Relaxed structures: P6/mmm SrPd5(0001) on F-43m GaP(110)

4 cells of SrPd5(0001) on 5 of GaP(110), with [11-20] along [001]; the film is strained by +2.9% and +0.9% in the plane and −1.4% along its normal. The learned potential PET-MAD placed the film on the substrate, for up to three pairs of terminations. DFT then relaxed up to 6 Å on each side of the interface, with the rest of the substrate held and the rest of the film rigid, and the same atoms of each slab alone.

The interface (50 Ga, 50 P, 60 Pd and 12 Sr atoms), relaxed in r2SCAN+rVV10:
172
Lattice="0 5.4344 0 -19.2136 0 0 0 0 43.2" pbc="T T F"
P -15.377 1.202 6.577
P -11.534 1.202 6.577
P -7.692 1.202 6.577
P -3.849 1.202 6.577
P -0.006 1.202 6.577
Ga -17.298 2.338 7.177
Ga -13.455 2.338 7.177
Ga -9.613 2.338 7.177
Ga -5.77 2.338 7.177
Ga -1.927 2.338 7.177
Ga -15.371 0.001 8.626
Ga -11.529 0.001 8.626
Ga -7.686 0.001 8.626
Ga -3.843 0.001 8.626
Ga 0 0.001 8.626
P -17.294 4.078 8.712
P -13.452 4.078 8.712
P -9.609 4.078 8.712
P -5.766 4.078 8.712
P -1.923 4.078 8.712
P -15.371 1.336 10.603
P -11.529 1.336 10.603
P -7.686 1.336 10.603
P -3.843 1.336 10.603
P -0.001 1.336 10.603
Ga -17.291 2.704 10.64
Ga -13.448 2.704 10.64
Ga -9.606 2.704 10.64
Ga -5.763 2.704 10.64
Ga -1.92 2.704 10.64
Ga -15.371 0 12.539
Ga -11.528 0 12.539
Ga -7.685 0 12.539
Ga -3.843 0 12.539
Ga 0 0 12.539
P -17.292 4.076 12.539
P -13.45 4.076 12.539
P -9.607 4.076 12.539
P -5.764 4.076 12.539
P -1.921 4.076 12.539
P -15.371 1.359 14.461
P -11.528 1.359 14.461
P -7.685 1.359 14.461
P -3.843 1.359 14.461
P 0 1.359 14.461
Ga -17.292 2.717 14.461
Ga -13.45 2.717 14.461
Ga -9.607 2.717 14.461
Ga -5.764 2.717 14.461
Ga -1.921 2.717 14.461
Ga -15.371 0 16.382
Ga -11.528 0 16.382
Ga -7.685 0 16.382
Ga -3.843 0 16.382
Ga 0 0 16.382
P -17.292 4.076 16.382
P -13.45 4.076 16.382
P -9.607 4.076 16.382
P -5.764 4.076 16.382
P -1.921 4.076 16.382
P -15.371 1.359 18.303
P -11.528 1.359 18.303
P -7.685 1.359 18.303
P -3.843 1.359 18.303
P 0 1.359 18.303
Ga -17.292 2.717 18.303
Ga -13.45 2.717 18.303
Ga -9.607 2.717 18.303
Ga -5.764 2.717 18.303
Ga -1.921 2.717 18.303
Ga -7.672 0.016 20.186
P -17.293 4.055 20.223
P -9.596 4.108 20.228
P -5.756 4.125 20.227
P -1.916 4.086 20.222
Ga -15.341 5.369 20.194
Ga -3.835 5.431 20.169
Ga -0.005 5.43 20.216
Ga -11.506 0.043 20.314
P -13.405 4.037 20.299
P -3.875 1.487 21.948
P -7.615 1.497 21.973
P -15.336 1.22 22.128
P -0.045 1.379 22.135
Ga -17.244 2.594 22.069
Ga -13.428 2.631 22.236
Ga -9.562 2.803 22.183
Ga -1.946 2.776 22.179
Ga -5.741 2.879 22.23
P -11.43 1.367 22.335
Ga -7.193 0.222 23.842
Ga -4.096 0.3 23.881
Ga -0.083 5.288 23.875
P -17.366 3.899 24.014
P -8.914 4.058 24.135
P -2.285 4.135 24.103
Ga -15.42 5.376 24.143
P -13.958 3.382 24.439
Ga -11.112 0.817 24.716
P -5.648 3.209 24.715
Pd -5.712 1.035 25.601
Pd -13.228 5.184 25.636
Pd -17.51 0.098 25.71
Pd -8.763 0.566 25.73
Pd -15.213 1.836 25.72
Pd -3.536 2.848 25.664
Pd -7.728 2.979 25.747
Pd -10.556 3.999 25.702
Pd -12.581 2.39 25.941
Pd -17.683 2.725 25.904
Pd -0.801 4.088 25.91
Pd -3.072 0.148 26.048
Pd -7.259 1.36 27.906
Pd -12.094 4.207 27.942
Pd -8.839 4.207 27.912
Pd -13.758 1.205 27.98
Pd -16.802 1.278 27.972
Pd -4.202 1.499 27.982
Pd -2.47 3.907 28.014
Pd -18.376 4.172 28.008
Sr -0.853 1.343 28.059
Sr -15.268 4.018 28.143
Sr -5.657 4.146 28.09
Sr -10.464 1.449 28.253
Pd -3.267 0.036 30.102
Pd -8.081 0.057 30.139
Pd -17.681 2.724 30.134
Pd -12.861 2.729 30.104
Pd -8.065 2.778 30.107
Pd -10.469 4.119 30.128
Pd -0.857 4.097 30.141
Pd -17.668 0.028 30.185
Pd -12.875 0.015 30.177
Pd -15.274 1.392 30.179
Pd -5.694 1.406 30.16
Pd -3.29 2.745 30.188
Sr -10.471 1.392 32.207
Sr -0.865 1.392 32.207
Sr -15.275 4.109 32.207
Sr -5.668 4.109 32.207
Pd -16.871 1.394 32.294
Pd -13.678 1.393 32.294
Pd -7.264 1.394 32.294
Pd -4.071 1.393 32.294
Pd -18.481 4.11 32.294
Pd -12.068 4.111 32.294
Pd -8.874 4.11 32.294
Pd -2.461 4.111 32.294
Pd -17.673 0.034 34.431
Pd -12.871 0.035 34.433
Pd -8.066 0.034 34.431
Pd -3.264 0.035 34.433
Pd -15.274 1.392 34.442
Pd -5.667 1.392 34.442
Pd -17.674 2.753 34.433
Pd -12.869 2.751 34.431
Pd -8.068 2.753 34.433
Pd -3.263 2.751 34.431
Pd -10.47 4.109 34.442
Pd -0.864 4.109 34.442
Sr -10.472 1.396 36.275
Sr -0.865 1.396 36.275
Sr -15.276 4.113 36.275
Sr -5.669 4.113 36.275
Pd -16.901 1.395 36.612
Pd -13.65 1.398 36.612
Pd -7.295 1.395 36.612
Pd -4.043 1.398 36.612
Pd -18.453 4.115 36.612
Pd -12.098 4.112 36.612
Pd -8.847 4.115 36.612
Pd -2.491 4.112 36.612

The strained slab of P6/mmm SrPd5(0001) alone (60 Pd and 12 Sr atoms), relaxed in r2SCAN+rVV10:
72
Lattice="0 5.4344 0 -19.2136 0 0 0 0 24" pbc="T T F"
Pd -17.614 0.076 6.641
Pd -12.805 0.076 6.641
Pd -8.008 0.076 6.641
Pd -3.198 0.076 6.641
Pd -17.608 2.793 6.641
Pd -12.811 2.793 6.641
Pd -8.001 2.793 6.641
Pd -3.204 2.793 6.641
Pd -15.209 1.43 6.663
Pd -5.603 1.43 6.663
Pd -10.406 4.147 6.663
Pd -0.799 4.147 6.663
Sr -10.406 1.433 8.607
Sr -0.799 1.433 8.607
Sr -15.21 4.15 8.607
Sr -5.603 4.15 8.607
Pd -16.82 1.432 8.793
Pd -13.598 1.432 8.793
Pd -7.213 1.432 8.793
Pd -3.992 1.432 8.793
Pd -18.402 4.149 8.793
Pd -12.016 4.149 8.793
Pd -8.795 4.149 8.793
Pd -2.41 4.149 8.793
Pd -17.611 0.073 10.917
Pd -12.808 0.073 10.916
Pd -8.004 0.073 10.917
Pd -3.202 0.073 10.916
Pd -15.21 1.432 10.908
Pd -5.603 1.432 10.908
Pd -17.612 2.79 10.916
Pd -12.808 2.79 10.917
Pd -8.005 2.79 10.916
Pd -3.201 2.79 10.917
Pd -10.406 4.149 10.908
Pd -0.799 4.149 10.908
Sr -10.407 1.43 12.973
Sr -0.8 1.43 12.973
Sr -15.21 4.147 12.973
Sr -5.603 4.147 12.973
Pd -16.806 1.432 13.061
Pd -13.613 1.43 13.061
Pd -7.199 1.432 13.061
Pd -4.006 1.43 13.061
Pd -18.416 4.148 13.061
Pd -12.003 4.149 13.061
Pd -8.81 4.148 13.061
Pd -2.396 4.149 13.061
Pd -17.608 0.072 15.197
Pd -12.806 0.073 15.199
Pd -8.001 0.072 15.197
Pd -3.199 0.073 15.199
Pd -15.209 1.43 15.208
Pd -5.602 1.43 15.208
Pd -17.609 2.79 15.199
Pd -12.804 2.789 15.197
Pd -8.003 2.79 15.199
Pd -3.198 2.789 15.197
Pd -10.405 4.147 15.208
Pd -0.799 4.147 15.208
Sr -10.407 1.433 17.042
Sr -0.8 1.433 17.042
Sr -15.211 4.151 17.042
Sr -5.604 4.151 17.042
Pd -16.836 1.433 17.378
Pd -13.585 1.436 17.378
Pd -7.23 1.433 17.378
Pd -3.978 1.436 17.378
Pd -18.389 4.153 17.378
Pd -12.033 4.15 17.378
Pd -8.782 4.153 17.378
Pd -2.426 4.15 17.378

The interface (50 Ga, 50 P, 60 Pd and 12 Sr atoms), relaxed in r2SCAN+rVV10:
172
Lattice="0 5.4344 0 -19.2136 0 0 0 0 43.2" pbc="T T F"
P -15.377 1.202 6.551
P -11.534 1.202 6.551
P -7.692 1.202 6.551
P -3.849 1.202 6.551
P -0.006 1.202 6.551
Ga -17.298 2.338 7.151
Ga -13.455 2.338 7.151
Ga -9.613 2.338 7.151
Ga -5.77 2.338 7.151
Ga -1.927 2.338 7.151
Ga -15.371 0.001 8.6
Ga -11.529 0.001 8.6
Ga -7.686 0.001 8.6
Ga -3.843 0.001 8.6
Ga 0 0.001 8.6
P -17.294 4.078 8.686
P -13.452 4.078 8.686
P -9.609 4.078 8.686
P -5.766 4.078 8.686
P -1.923 4.078 8.686
P -15.371 1.336 10.578
P -11.529 1.336 10.578
P -7.686 1.336 10.578
P -3.843 1.336 10.578
P -0.001 1.336 10.578
Ga -17.291 2.704 10.615
Ga -13.448 2.704 10.615
Ga -9.606 2.704 10.615
Ga -5.763 2.704 10.615
Ga -1.92 2.704 10.615
Ga -15.371 0 12.514
Ga -11.528 0 12.514
Ga -7.685 0 12.514
Ga -3.843 0 12.514
Ga 0 0 12.514
P -17.292 4.076 12.514
P -13.45 4.076 12.514
P -9.607 4.076 12.514
P -5.764 4.076 12.514
P -1.921 4.076 12.514
P -15.371 1.359 14.435
P -11.528 1.359 14.435
P -7.685 1.359 14.435
P -3.843 1.359 14.435
P 0 1.359 14.435
Ga -17.292 2.717 14.435
Ga -13.45 2.717 14.435
Ga -9.607 2.717 14.435
Ga -5.764 2.717 14.435
Ga -1.921 2.717 14.435
Ga -15.371 0 16.356
Ga -11.528 0 16.356
Ga -7.685 0 16.356
Ga -3.843 0 16.356
Ga 0 0 16.356
P -17.292 4.076 16.356
P -13.45 4.076 16.356
P -9.607 4.076 16.356
P -5.764 4.076 16.356
P -1.921 4.076 16.356
P -15.371 1.359 18.278
P -11.528 1.359 18.278
P -7.685 1.359 18.278
P -3.843 1.359 18.278
P 0 1.359 18.278
Ga -17.292 2.717 18.278
Ga -13.45 2.717 18.278
Ga -9.607 2.717 18.278
Ga -5.764 2.717 18.278
Ga -1.921 2.717 18.278
Ga -7.664 0.05 20.235
Ga -3.863 0.047 20.231
P -17.282 4.034 20.205
P -13.461 4.035 20.203
P -9.596 4.117 20.167
P -5.765 4.099 20.243
P -1.93 4.12 20.167
Ga -19.207 5.405 20.167
Ga -15.372 5.391 20.176
Ga -11.533 5.401 20.165
P -11.505 1.312 22.062
P -0.023 1.32 22.063
P -7.69 1.516 22.11
P -3.836 1.524 22.097
Ga -17.258 2.581 22.061
Ga -13.48 2.575 22.05
Ga -9.652 2.81 22.096
Ga -1.876 2.819 22.1
P -15.37 1.139 22.207
Ga -5.764 2.941 22.329
Ga -15.364 4.883 23.981
Ga -19.016 0.117 24.068
Ga -11.733 0.101 24.062
Ga -8.253 0.469 24.098
Ga -3.284 0.479 24.081
P -5.747 4.525 24.144
P -17.574 3.57 24.16
P -13.19 3.562 24.152
P -9.669 3.955 24.154
P -1.876 3.958 24.167
Pd -18.535 2.081 25.746
Pd -12.181 2.095 25.736
Pd -9.065 2.202 25.753
Pd -2.431 2.174 25.753
Pd -7.357 4.478 25.834
Pd -4.114 4.463 25.826
Pd -17.045 5.048 25.855
Pd -13.658 5.058 25.854
Sr -5.746 1.831 26.17
Sr -15.356 2.255 26.257
Sr -10.554 4.82 26.836
Sr -0.933 4.796 26.841
Pd -8.126 0.727 27.961
Pd -3.357 0.715 27.964
Pd -5.738 4.72 28.014
Pd -17.694 0.807 28.124
Pd -13.012 0.817 28.121
Pd -10.569 2.084 28.103
Pd -0.921 2.068 28.107
Pd -8.131 3.397 28.136
Pd -3.359 3.385 28.137
Pd -17.714 3.473 28.073
Pd -12.985 3.482 28.071
Pd -15.351 4.869 28.05
Pd -8.94 2.028 30.242
Pd -2.55 2.027 30.245
Pd -7.326 4.88 30.217
Pd -4.161 4.875 30.219
Pd -18.557 2.143 30.262
Pd -12.143 2.143 30.26
Sr -5.745 2.137 30.343
Pd -16.951 4.809 30.253
Pd -13.749 4.814 30.252
Sr -15.35 2.1 30.376
Sr -10.54 4.808 30.538
Sr -0.947 4.808 30.54
Pd -17.755 0.746 32.41
Pd -12.945 0.745 32.412
Pd -8.148 0.746 32.41
Pd -3.338 0.745 32.412
Pd -10.547 2.106 32.417
Pd -0.941 2.106 32.417
Pd -17.748 3.462 32.412
Pd -12.952 3.463 32.41
Pd -8.141 3.462 32.412
Pd -3.345 3.463 32.41
Pd -15.351 4.823 32.417
Pd -5.744 4.823 32.417
Pd -18.545 2.109 34.54
Pd -12.151 2.109 34.541
Pd -8.938 2.109 34.54
Pd -2.545 2.109 34.541
Pd -16.955 4.826 34.541
Pd -13.741 4.826 34.54
Pd -7.348 4.826 34.541
Pd -4.134 4.826 34.54
Sr -15.348 2.109 34.657
Sr -5.742 2.109 34.657
Sr -10.545 4.826 34.657
Sr -0.938 4.826 34.657
Pd -17.76 0.749 36.704
Pd -12.946 0.75 36.705
Pd -8.153 0.749 36.704
Pd -3.34 0.75 36.705
Pd -10.55 2.113 36.685
Pd -0.943 2.113 36.685
Pd -17.75 3.467 36.705
Pd -12.957 3.466 36.704
Pd -8.143 3.467 36.705
Pd -3.35 3.466 36.704
Pd -15.353 4.831 36.685
Pd -5.747 4.831 36.685

The strained slab of P6/mmm SrPd5(0001) alone (60 Pd and 12 Sr atoms), relaxed in r2SCAN+rVV10:
72
Lattice="0 5.4344 0 -19.2136 0 0 0 0 24" pbc="T T F"
Pd -18.523 2.116 6.605
Pd -12.191 2.115 6.604
Pd -8.904 2.114 6.604
Pd -2.571 2.119 6.605
Pd -16.986 4.822 6.605
Pd -13.713 4.822 6.605
Pd -7.381 4.823 6.605
Pd -4.106 4.82 6.605
Sr -15.353 2.107 6.969
Sr -5.742 2.107 6.969
Sr -10.547 4.83 6.969
Sr -0.94 4.831 6.969
Pd -17.752 0.751 8.8
Pd -12.948 0.75 8.801
Pd -8.145 0.751 8.802
Pd -3.342 0.751 8.799
Pd -10.547 2.11 8.783
Pd -0.94 2.11 8.789
Pd -17.752 3.468 8.804
Pd -12.949 3.468 8.805
Pd -8.145 3.468 8.804
Pd -3.341 3.468 8.805
Pd -15.35 4.826 8.787
Pd -5.744 4.827 8.786
Pd -18.558 2.108 10.939
Pd -12.14 2.107 10.938
Pd -8.954 2.109 10.938
Pd -2.536 2.106 10.939
Pd -16.945 4.828 10.938
Pd -13.756 4.829 10.939
Pd -7.338 4.827 10.939
Pd -4.149 4.83 10.939
Sr -15.35 2.11 11.038
Sr -5.744 2.11 11.038
Sr -10.547 4.825 11.037
Sr -0.94 4.825 11.038
Pd -17.755 0.749 13.082
Pd -12.945 0.748 13.084
Pd -8.148 0.749 13.082
Pd -3.338 0.748 13.084
Pd -10.547 2.109 13.089
Pd -0.941 2.109 13.089
Pd -17.748 3.465 13.084
Pd -12.952 3.466 13.082
Pd -8.141 3.465 13.084
Pd -3.345 3.466 13.082
Pd -15.351 4.826 13.089
Pd -5.744 4.826 13.089
Pd -18.545 2.111 15.213
Pd -12.152 2.112 15.213
Pd -8.938 2.111 15.213
Pd -2.545 2.112 15.213
Pd -16.955 4.829 15.213
Pd -13.741 4.829 15.213
Pd -7.348 4.829 15.213
Pd -4.135 4.829 15.213
Sr -15.348 2.112 15.329
Sr -5.742 2.112 15.329
Sr -10.545 4.829 15.329
Sr -0.938 4.829 15.329
Pd -17.76 0.752 17.377
Pd -12.946 0.752 17.378
Pd -8.153 0.752 17.377
Pd -3.34 0.752 17.378
Pd -10.55 2.116 17.357
Pd -0.943 2.116 17.357
Pd -17.75 3.47 17.378
Pd -12.957 3.469 17.377
Pd -8.143 3.47 17.378
Pd -3.35 3.469 17.377
Pd -15.354 4.833 17.357
Pd -5.747 4.833 17.357
